Relaxed structures from a DFT study of B on Al's site next to O on N's site in AlN (P63mc)

They can include metastable forms, forms that only their symmetry keeps from distorting, and reference structures, such as a clean host or a free molecule. Many lattices were held, and may come from another functional. Learned potentials proposed many of the starting structures, and made any amorphous part.

A supercell with the defect (79 Al, 1 B, 79 N and 1 O atoms, charge -1), relaxed in r2SCAN:
160
Lattice="-12.4285 0 0 6.2142 -5.3817 9.9579 -1.5536 13.4542 0" pbc="T T T"
Al -12.44 1.816 0.01
Al -3.107 1.833 0.034
Al -10.876 4.487 0
Al -7.759 4.478 0.002
Al -1.549 4.536 0.048
Al -9.286 7.176 -0.001
Al -6.163 7.158 0.041
Al -3.053 7.157 0.048
Al -7.744 9.862 0.002
Al -4.645 9.858 0.007
Al -1.553 9.867 0.001
Al -6.205 12.566 0.006
Al -3.114 12.571 0.004
N -4.775 4.418 1.826
O -12.145 7.333 1.792
N -10.875 -0.879 1.897
N -7.758 -0.899 1.895
N -4.64 -0.889 1.903
N -1.55 -0.876 1.903
N -9.327 1.799 1.899
N -6.228 1.77 1.896
N -0.013 1.846 1.908
N -3.109 1.87 1.928
N -10.873 4.512 1.896
N -7.788 4.477 1.9
N -1.529 4.637 1.924
N -6.128 7.139 1.934
N -2.953 7.128 1.924
N -9.262 7.182 1.898
N -4.613 9.845 1.907
N -10.839 9.892 1.891
N -7.726 9.863 1.901
N -1.52 9.869 1.897
Al -10.893 0.922 2.485
Al -7.773 0.892 2.488
Al -4.641 0.928 2.492
Al -1.574 0.945 2.493
Al -9.333 3.596 2.49
Al -6.247 3.563 2.484
Al -0.034 3.671 2.494
Al -10.818 6.292 2.467
Al -7.706 6.273 2.492
Al -6.168 8.933 2.495
Al -3.047 8.907 2.491
Al -9.287 8.977 2.48
Al 0.038 9 2.463
Al -4.643 11.65 2.49
Al -10.868 11.676 2.483
Al -7.748 11.662 2.485
Al -1.551 11.67 2.484
Al -3.143 3.811 2.573
Al -4.477 6.136 2.574
B -2.311 5.842 2.765
N -1.62 6.237 4.257
N 0.001 8.951 4.346
N -9.325 -1.795 4.383
N -6.217 -1.795 4.385
N -3.104 -1.803 4.391
N 0.003 -1.802 4.384
N -7.773 0.895 4.388
N -4.666 0.882 4.396
N -1.551 0.89 4.395
N 1.548 0.901 4.385
N -9.334 3.591 4.39
N -6.228 3.58 4.395
N -0.014 3.597 4.395
N -7.786 6.277 4.398
N 1.536 6.285 4.352
N -9.32 8.972 4.382
N -6.218 8.973 4.399
N -3.104 8.951 4.392
N -3.134 3.538 4.477
N -4.718 6.278 4.479
Al -0.061 7.14 4.889
Al -7.77 -0.898 4.975
Al -4.662 -0.906 4.978
Al -1.551 -0.901 4.973
Al 1.552 -0.894 4.974
Al -9.326 1.796 4.976
Al -6.214 1.789 4.98
Al -3.111 1.767 4.998
Al -0.006 1.802 4.976
Al -7.775 4.484 4.982
Al -4.67 4.478 5.009
Al -1.589 4.482 4.969
Al 1.539 4.489 4.971
Al -3.126 7.141 4.964
Al -9.338 7.178 4.969
Al -6.242 7.182 4.998
Al -1.553 9.85 4.959
Al -7.768 9.869 4.978
Al -4.655 9.854 4.975
Al 1.55 9.859 4.966
N -0.021 7.164 6.825
N -6.224 -3.582 6.881
N -3.108 -3.592 6.879
N 0.004 -3.599 6.857
N 3.1 -3.588 6.864
N -7.769 -0.894 6.87
N -4.664 -0.904 6.881
N -1.553 -0.902 6.871
N 1.555 -0.897 6.872
N -6.205 1.793 6.881
N -3.097 1.771 6.904
N 0.009 1.792 6.877
N 3.114 1.794 6.871
N -7.773 4.485 6.886
N -4.669 4.478 6.91
N -1.549 4.485 6.881
N 1.554 4.486 6.873
N -9.338 7.179 6.873
N -6.238 7.186 6.904
N -3.105 7.169 6.877
Al -0.001 -1.804 7.449
Al -6.224 -1.789 7.477
Al -3.105 -1.797 7.466
Al 3.11 -1.791 7.471
Al -7.76 0.899 7.468
Al -4.654 0.89 7.476
Al -1.535 0.889 7.479
Al 1.566 0.898 7.475
Al -6.219 3.586 7.477
Al -3.102 3.58 7.461
Al 0.003 3.583 7.471
Al 3.105 3.582 7.475
Al -7.784 6.281 7.474
Al -4.67 6.283 7.458
Al -1.557 6.274 7.468
Al 1.535 6.279 7.455
Al -6.224 8.978 7.476
Al -3.105 8.963 7.458
Al -0.001 8.958 7.453
Al 3.096 8.975 7.472
N -0.013 -1.81 9.332
N -4.67 -4.47 9.376
N -1.555 -4.485 9.361
N 1.563 -4.48 9.361
N 4.652 -4.471 9.374
N -6.223 -1.778 9.375
N -3.108 -1.791 9.366
N 3.123 -1.77 9.363
N -4.64 0.901 9.377
N -1.518 0.893 9.378
N 1.593 0.895 9.366
N 4.704 0.919 9.357
N -6.207 3.596 9.378
N -3.089 3.59 9.368
N 0.018 3.576 9.374
N 3.116 3.577 9.375
N -7.776 6.284 9.375
N -4.66 6.29 9.364
N -1.543 6.281 9.37
N 1.553 6.278 9.362
Al 1.537 -0.909 9.941
Al -6.188 1.804 9.949
Al -4.642 4.494 9.948
Al -3.107 -3.584 9.956
Al 0.002 -3.59 9.954
Al -6.218 7.185 9.953
Al -3.102 7.177 9.953
